Relaxed point defects in ZnCdSSe (Pna21)

Each is one defect in a periodic cell, named by the atoms that it adds and removes. Nearby atoms may have rearranged, and its site needn't be the most stable one. Unless it was free, the lattice is the bulk crystal's, which may come from another functional.

Zn in place of one Se atom (Cd12S12Se11Zn13, charge -3, atomic moments summing to 0.6 μB), relaxed in r2SCAN:
48
Lattice="-7.0775 0 6.6272 0 -8.153 6.6272 7.0775 8.153 6.6272" pbc="T T T"
S 0.456 0.791 2.346
Zn -0.521 -1.002 3.407
S -0.453 -0.978 5.709
Se -0.738 -5.28 5.849
S 3.184 4.973 5.818
Se -0.821 2.823 5.885
Se -4.26 1.105 5.959
Se 2.788 1.114 5.95
Cd -2.811 -1.045 6.602
Zn 0.419 0.955 6.721
Zn 4.058 3.077 6.743
Cd 0.651 -3.14 6.867
S -3.041 -4.999 8.972
Se 0.731 5.25 9
S 0.437 1.102 9.054
S 3.982 3.114 9.07
S -3.093 3.18 9.081
Se -6.376 -3.011 9.253
Zn 0.83 -2.668 9.267
Se -2.847 -1.082 9.252
Se 4.363 -1.081 9.265
Se 4.221 7.01 9.278
Cd -0.384 -4.914 9.588
Cd -4.118 -7.05 9.945
Cd 2.809 0.945 9.891
Cd -4.274 1.061 9.908
Cd 6.38 2.977 9.878
Cd -0.666 3.229 9.861
Zn -3.996 -3.147 9.971
Zn 2.917 5.005 9.977
Zn 3.068 -3.05 10.087
Zn -0.441 -0.832 10.064
Cd 0.599 -3.123 11.823
S -4.043 -3.213 12.285
S 3.069 4.991 12.33
S -0.47 7.178 12.319
S -0.61 -0.826 12.434
Se 2.819 1.082 12.554
Se -0.678 2.955 12.559
Cd -2.979 -1.119 13.249
Cd 0.688 5.112 13.242
Zn -6.597 -7.252 13.292
Cd 4.223 -1.059 13.258
Zn 4.034 3.092 13.291
Zn -3.033 -5.015 13.365
Zn 0.494 0.937 13.366
S 0.566 0.945 15.69
Zn -0.371 -1.001 16.595

Se in place of one Zn atom (Cd24S24Se25Zn23, charge +2), relaxed in r2SCAN:
96
Lattice="-7.0775 -8.153 -6.6272 -7.0775 8.153 -6.6272 14.155 0 -6.6272" pbc="T T T"
S 0.504 0.969 -17.401
Cd -4.226 1.054 -16.615
Cd 2.997 1.066 -16.576
Zn 3.049 -3.112 -16.528
Zn -0.524 -1.021 -16.507
S 3.114 -3.156 -14.197
S -7.526 -0.905 -14.206
S -0.446 -0.915 -14.198
S 3.069 4.988 -14.194
Se -4.234 1.125 -13.979
Se 2.837 1.121 -13.964
Se -0.702 2.959 -13.962
Cd 0.704 -3.024 -13.325
Cd -9.864 -1.153 -13.305
Cd -2.845 -1.039 -13.322
Cd 4.224 -1.04 -13.29
Cd 0.677 5.136 -13.305
Zn 3.953 -5.052 -13.184
Zn -6.552 0.96 -13.211
Zn 0.503 0.958 -13.199
Zn -3.041 3.126 -13.205
Zn 4.041 3.127 -13.194
S 0.482 -7.233 -10.889
S -3.048 -4.981 -10.884
S 4.006 -4.996 -10.877
S -6.594 0.921 -10.884
S 0.479 0.922 -10.875
S 7.548 0.929 -10.894
S -10.132 3.18 -10.876
S -3.057 3.155 -10.876
S 4.017 3.166 -10.873
Se 0.725 -2.955 -10.68
Se -6.344 -2.945 -10.682
Se 7.803 -2.936 -10.672
Se -9.895 -1.118 -10.679
Se -2.812 -1.114 -10.676
Se 4.256 -1.112 -10.655
Se 0.726 5.197 -10.664
Se 7.801 5.198 -10.67
Se 4.259 7.055 -10.672
Cd -0.651 -5.119 -10.032
Cd -4.199 1.047 -10.02
Cd 2.866 1.058 -10.003
Cd 9.93 1.058 -10.035
Cd -7.724 3.027 -10.028
Cd -0.666 3.031 -10.011
Cd 6.399 3.022 -10.003
Cd 6.346 -5.001 -9.946
Zn -4.012 -3.106 -9.922
Zn 3.04 -3.101 -9.897
Zn 10.128 -3.102 -9.892
Zn -7.555 -0.953 -9.92
Zn -0.486 -0.962 -9.912
Zn 6.575 -0.932 -9.899
Zn -4.022 5.03 -9.927
Zn 3.05 5.039 -9.903
Zn -0.477 7.195 -9.918
S 3.079 -3.159 -7.565
S -3.983 -3.142 -7.58
S -7.559 -0.909 -7.584
S -0.449 -0.917 -7.575
S 6.623 -0.916 -7.568
S -4.007 4.989 -7.585
S 3.096 5.012 -7.573
Se -4.161 -7.02 -7.414
Se -0.708 -5.214 -7.376
Se -7.8 -5.109 -7.415
Se -4.255 1.119 -7.369
Se 9.904 1.117 -7.383
Se -7.803 2.95 -7.381
Se -0.698 2.972 -7.354
Se 6.39 2.973 -7.361
Se 2.858 1.131 -7.35
Cd 0.686 -3.032 -6.724
Cd -6.318 -2.905 -6.668
Cd 4.23 -1.05 -6.711
Cd 11.206 -1.056 -6.669
Cd -2.834 -1.016 -6.722
Cd -6.357 5.021 -6.668
Cd 0.712 5.135 -6.722
Se -6.562 -7.181 -6.586
Zn -2.976 -4.938 -6.554
Zn -6.579 0.965 -6.598
Zn 0.522 0.97 -6.633
Zn 7.566 0.968 -6.593
Zn -3.034 3.1 -6.614
Zn 4.062 3.139 -6.601
S 0.474 0.912 -4.274
S -3.079 3.168 -4.267
Se 0.727 -2.965 -4.065
Se -2.84 -1.108 -4.06
Se 4.267 -1.129 -4.047
Cd -0.665 3.049 -3.553
Cd 2.886 1.04 -3.547
Zn -0.508 -0.982 -3.394
S -0.504 -1.009 -1.005

Se in place of one Cd atom (Cd23S24Se25Zn24, charge +2), relaxed in r2SCAN:
96
Lattice="-7.0775 -8.153 -6.6272 -7.0775 8.153 -6.6272 14.155 0 -6.6272" pbc="T T T"
S 0.474 0.917 -17.473
Cd 2.882 1.027 -16.653
Zn 3.054 -3.111 -16.524
Zn -0.475 -0.971 -16.513
S -7.502 -0.941 -14.252
S 3.064 -3.157 -14.181
S -0.478 -0.887 -14.178
S 3.061 4.972 -14.137
Se -4.208 1.12 -13.973
Se 2.857 1.095 -13.991
Se -0.682 2.991 -13.918
Cd 0.674 -3.022 -13.327
Cd -2.861 -1.07 -13.297
Cd 4.236 -1.077 -13.304
Cd -9.901 -1.045 -13.332
Se 0.654 5.108 -13.327
Zn 4.042 -5.02 -13.199
Zn 0.594 0.889 -13.159
Zn -6.569 0.954 -13.231
Zn 4.08 3.043 -13.187
Zn -3.162 3.156 -13.145
S 0.479 -7.217 -10.862
S -3.076 -4.984 -10.88
S 4.016 -4.994 -10.853
S -6.615 0.898 -10.895
S 0.487 0.896 -10.853
S 7.549 0.904 -10.85
S 4.028 3.122 -10.869
Se 0.691 5.16 -10.856
S -10.147 3.158 -10.846
S -3.111 3.161 -10.844
Se 0.704 -2.964 -10.676
Se 7.788 -2.951 -10.654
Se -9.892 -1.126 -10.68
Se -2.829 -1.117 -10.657
Se 7.795 5.193 -10.653
Se 4.26 7.058 -10.674
Se -6.361 -2.975 -10.642
Se 4.249 -1.13 -10.643
Cd 6.417 -5.111 -10.063
Cd 2.862 -7.094 -9.988
Cd -7.761 -5.139 -9.978
Cd -0.7 -5.103 -9.996
Cd -4.252 1.018 -9.975
Cd 2.874 1.029 -9.977
Cd 9.948 1.057 -10.016
Cd -0.759 2.912 -9.991
Cd -7.743 3.009 -10.014
Cd 6.435 3.021 -10.002
Zn -4.031 -3.114 -9.877
Zn 3.016 -3.123 -9.901
Zn 10.107 -3.12 -9.916
Zn -7.574 -0.974 -9.892
Zn -0.51 -0.989 -9.876
Zn 6.571 -0.973 -9.922
Zn -4.074 5.044 -9.858
Zn 3.207 5.026 -9.913
Zn -0.577 7.274 -9.938
S 3.043 -3.15 -7.56
S -7.541 -0.919 -7.552
S 3.052 4.999 -7.606
S -3.999 -3.162 -7.541
S -0.487 -0.913 -7.548
S 6.577 -0.912 -7.505
S -4.004 5.004 -7.538
Se -0.714 -5.21 -7.352
Se 9.9 1.133 -7.357
Se -7.777 2.964 -7.355
Se -0.701 2.975 -7.37
Se 6.357 2.955 -7.354
Se -4.238 -7.04 -7.335
Se -7.785 -5.199 -7.325
Se -4.251 1.123 -7.328
Se 2.817 1.133 -7.344
Cd -6.392 -3.03 -6.704
Cd 0.636 -3.028 -6.688
Cd -2.876 -1.051 -6.661
Cd 11.323 -0.98 -6.686
Cd -6.391 5.128 -6.673
Zn -6.568 -7.197 -6.567
Zn -3.04 -5.039 -6.565
Cd 4.111 -1.046 -6.648
Zn -6.579 0.95 -6.566
Zn 0.486 0.957 -6.575
Zn -3.042 3.124 -6.576
Zn 4.031 3.128 -6.582
Cd 0.682 5.126 -6.647
Zn 7.607 1.015 -6.547
S 0.458 0.914 -4.244
S -3.064 3.16 -4.243
Se 0.703 -2.967 -4.041
Se -2.834 -1.129 -3.998
Se 4.208 -1.111 -4.021
Cd 2.835 1.087 -3.355
Zn -0.491 -0.971 -3.269
S -0.462 -0.923 -0.927

One Cd vacancy (Cd23S24Se24Zn24, charge -2), relaxed in r2SCAN:
95
Lattice="-7.0775 -8.153 -6.6272 -7.0775 8.153 -6.6272 14.155 0 -6.6272" pbc="T T T"
S 0.458 0.956 -17.48
Cd 2.847 1.076 -16.6
Zn 3.035 -3.103 -16.516
Zn -0.514 -0.936 -16.523
S 3.082 -3.148 -14.176
S -7.548 -0.905 -14.19
S -0.46 -0.902 -14.182
S 2.944 4.992 -14.155
Se -4.244 1.141 -13.982
Se 2.818 1.12 -13.957
Se -0.61 3.124 -13.858
Cd 0.681 -3.012 -13.315
Cd -9.936 -1.033 -13.326
Cd -2.861 -1.031 -13.345
Cd 4.215 -1.021 -13.301
Zn 4.049 -5.032 -13.183
Zn -6.567 0.966 -13.211
Zn 0.431 1.055 -13.227
Zn -2.926 3.116 -13.233
Zn 3.972 3.2 -13.238
S 0.467 -7.225 -10.873
S -3.069 -4.99 -10.873
S -6.603 0.928 -10.866
S 0.466 0.937 -10.864
S 7.547 0.921 -10.867
S -10.149 3.172 -10.874
S -3.053 3.171 -10.866
S 4.004 3.18 -10.874
Se 0.726 5.225 -10.86
S 4.042 -4.977 -10.848
Se -6.37 -2.951 -10.685
Se 7.786 -2.954 -10.67
Se 0.717 -2.948 -10.656
Se -9.915 -1.099 -10.666
Se -2.828 -1.109 -10.675
Se 4.265 -1.098 -10.656
Se 7.783 5.204 -10.656
Se 4.252 7.036 -10.667
Cd -0.601 3.148 -10.079
Cd 2.866 -7.098 -10.024
Cd -7.754 -5.117 -10.01
Cd -0.666 -5.131 -10.012
Cd 9.93 1.048 -9.97
Cd -4.198 1.074 -10.009
Cd 2.861 1.07 -10.011
Cd -7.767 3.038 -9.984
Cd 6.38 3.025 -9.996
Zn -4.04 -3.107 -9.905
Zn 3.062 -3.096 -9.882
Zn -7.58 -0.957 -9.901
Zn -0.49 -0.937 -9.903
Zn -4.021 5.051 -9.908
Zn 2.932 5.053 -9.926
Zn -0.426 7.111 -9.93
Cd 6.413 -5.092 -9.829
Zn 10.1 -3.126 -9.799
Zn 6.597 -0.955 -9.795
S -4.01 -3.145 -7.565
S -7.544 -0.913 -7.563
S -0.462 -0.913 -7.557
S -4.014 5.006 -7.556
S 3.076 4.997 -7.561
S 3.088 -3.152 -7.548
S 6.705 -1.006 -7.523
Se -4.26 -7.021 -7.35
Se -7.779 -5.181 -7.358
Se -4.244 1.125 -7.351
Se -0.707 2.963 -7.388
Se -0.704 -5.179 -7.349
Se 2.854 1.097 -7.343
Se 9.922 1.133 -7.326
Se -7.801 2.96 -7.335
Se 6.385 2.967 -7.34
Cd -6.401 -3.018 -6.655
Cd 0.711 -3.017 -6.686
Cd 4.353 -1.064 -6.721
Cd 11.214 -1.138 -6.711
Cd -2.854 -1.04 -6.682
Cd -6.42 5.135 -6.691
Cd 0.68 5.127 -6.732
Zn -6.596 -7.187 -6.558
Zn -3.039 -5.022 -6.577
Zn 7.552 0.887 -6.61
Zn -6.58 0.968 -6.572
Zn 0.519 0.979 -6.597
Zn -3.026 3.131 -6.584
Zn 4.045 3.116 -6.596
S 0.473 0.924 -4.25
S -3.074 3.167 -4.243
Se 0.706 -2.947 -4.025
Se -2.842 -1.119 -4.035
Se 4.268 -1.111 -4.041
Cd 2.874 1.036 -3.385
Zn -0.521 -0.949 -3.258
S -0.494 -0.905 -0.918

One Zn vacancy (Cd24S24Se24Zn23, charge -2), relaxed in r2SCAN:
95
Lattice="-7.0775 -8.153 -6.6272 -7.0775 8.153 -6.6272 14.155 0 -6.6272" pbc="T T T"
S 0.45 0.873 -17.549
Cd 2.763 1.037 -16.671
Zn 3.029 -3.115 -16.542
Zn -0.466 -0.903 -16.506
S 3.049 -3.151 -14.195
S -7.549 -0.931 -14.18
S 3.084 5.006 -14.181
S -0.482 -0.932 -14.147
Se -4.25 1.116 -13.986
Se 2.834 1.119 -13.98
Se -0.71 2.959 -13.977
Cd 0.675 -3.044 -13.314
Cd -2.874 -1.054 -13.31
Cd 4.221 -1.052 -13.346
Cd -9.989 -0.943 -13.337
Cd 0.697 5.115 -13.333
Zn 4.132 -5.005 -13.25
Zn -6.587 0.954 -13.209
Zn 0.505 0.961 -13.215
Zn -3.032 3.113 -13.204
Zn 4.044 3.118 -13.218
S 0.471 -7.248 -10.866
S -3.085 -5.012 -10.866
S 4.014 -4.996 -10.88
S -6.616 0.906 -10.865
S 0.465 0.908 -10.866
S 7.55 0.904 -10.856
S -10.147 3.143 -10.87
S -3.078 3.157 -10.863
S 4.009 3.156 -10.869
Se -6.386 -2.993 -10.652
Se 0.704 -2.974 -10.654
Se 7.775 -2.987 -10.661
Se -9.909 -1.116 -10.661
Se -2.845 -1.129 -10.652
Se 4.25 -1.127 -10.675
Se 0.706 5.186 -10.669
Se 7.775 5.194 -10.671
Se 4.259 7.019 -10.675
Cd 2.887 -7.117 -10.033
Cd 6.442 -5.232 -10.044
Cd -0.697 -5.146 -9.996
Cd -4.231 1.046 -9.992
Cd 2.866 1.04 -10.016
Cd 9.95 1.04 -9.973
Cd -7.776 3.023 -9.982
Cd -0.682 3.022 -10.003
Cd 6.416 3.034 -10.013
Cd -7.776 -5.163 -9.864
Zn -4.062 -3.142 -9.871
Zn 3.05 -3.139 -9.903
Zn 10.108 -3.133 -9.902
Zn -7.591 -0.985 -9.886
Zn -0.508 -0.974 -9.889
Zn 6.59 -0.994 -9.897
Zn -4.051 5.045 -9.873
Zn 3.045 5.048 -9.902
Zn -0.516 7.182 -9.888
S 3.081 -3.156 -7.559
S -0.477 -0.918 -7.553
S 6.606 -0.925 -7.554
S 3.058 4.985 -7.554
S -4.022 -3.181 -7.541
S -7.528 -0.932 -7.548
S -4 5.012 -7.541
Se 2.822 1.113 -7.361
Se -0.712 2.947 -7.352
Se -4.379 -7.035 -7.273
Se -7.745 -5.321 -7.279
Se -0.701 -5.192 -7.348
Se -4.244 1.123 -7.341
Se 9.922 1.118 -7.326
Se 6.362 2.94 -7.348
Se -7.769 2.956 -7.329
Cd -6.471 -3.138 -6.715
Cd 0.683 -3.03 -6.69
Cd -2.886 -1.075 -6.689
Cd 4.217 -1.043 -6.673
Cd 11.425 -1.032 -6.732
Cd 0.66 5.116 -6.668
Cd -6.438 5.22 -6.727
Zn -3.079 -5.136 -6.611
Zn -6.58 0.949 -6.57
Zn 7.602 0.946 -6.58
Zn -3.044 3.139 -6.566
Zn 4.032 3.108 -6.57
Zn 0.496 0.954 -6.546
S 0.461 0.906 -4.236
S -3.066 3.148 -4.236
Se 0.707 -2.976 -4.047
Se -2.84 -1.128 -4.049
Se 4.231 -1.104 -4.025
Zn -0.511 -0.978 -3.203
Cd 2.826 1.057 -3.231
S -0.413 -0.859 -0.946
